Relaxed surfaces of TiFeSb (F-43m)

Miller indices refer to the conventional cell with roughly a = 6.0 Å. A slab's termination, or an adsorbate's site, needn't be the most stable one. Unless it was free, the lattice is the bulk crystal's, which may come from another functional.

A (110) slab with S added as an adsorbate (Fe8SSb8Ti8, net moment 9.8 μB), relaxed in r2SCAN with the first 12 atoms held:
25
Lattice="4.2408 5.9974 0 -4.2408 5.9974 0 0 0 21.0612" pbc="T T F"
Sb 0 3.03 6.015
Sb 0 9.027 6.015
Fe -2.12 7.524 6.092
Fe 2.12 7.524 6.092
Ti 0 5.913 6.257
Ti 0 11.91 6.257
Fe 0 4.533 8.208
Ti -2.12 8.99 8.213
Ti 2.12 8.99 8.213
Fe 0 10.53 8.208
Sb -2.12 5.996 8.26
Sb 2.12 5.996 8.26
Ti 0 0.039 10.344
Fe -2.097 7.521 10.348
Fe 2.097 7.521 10.348
Sb 0 9.025 10.275
Sb 0 2.988 10.372
Ti 0 5.992 10.357
Ti -1.977 8.87 12.419
Ti 1.976 8.87 12.419
Fe 0 4.477 12.513
Sb -2.113 6.003 12.478
Sb 2.113 6.003 12.478
Fe 0 10.563 12.567
S 0 8.777 13.869
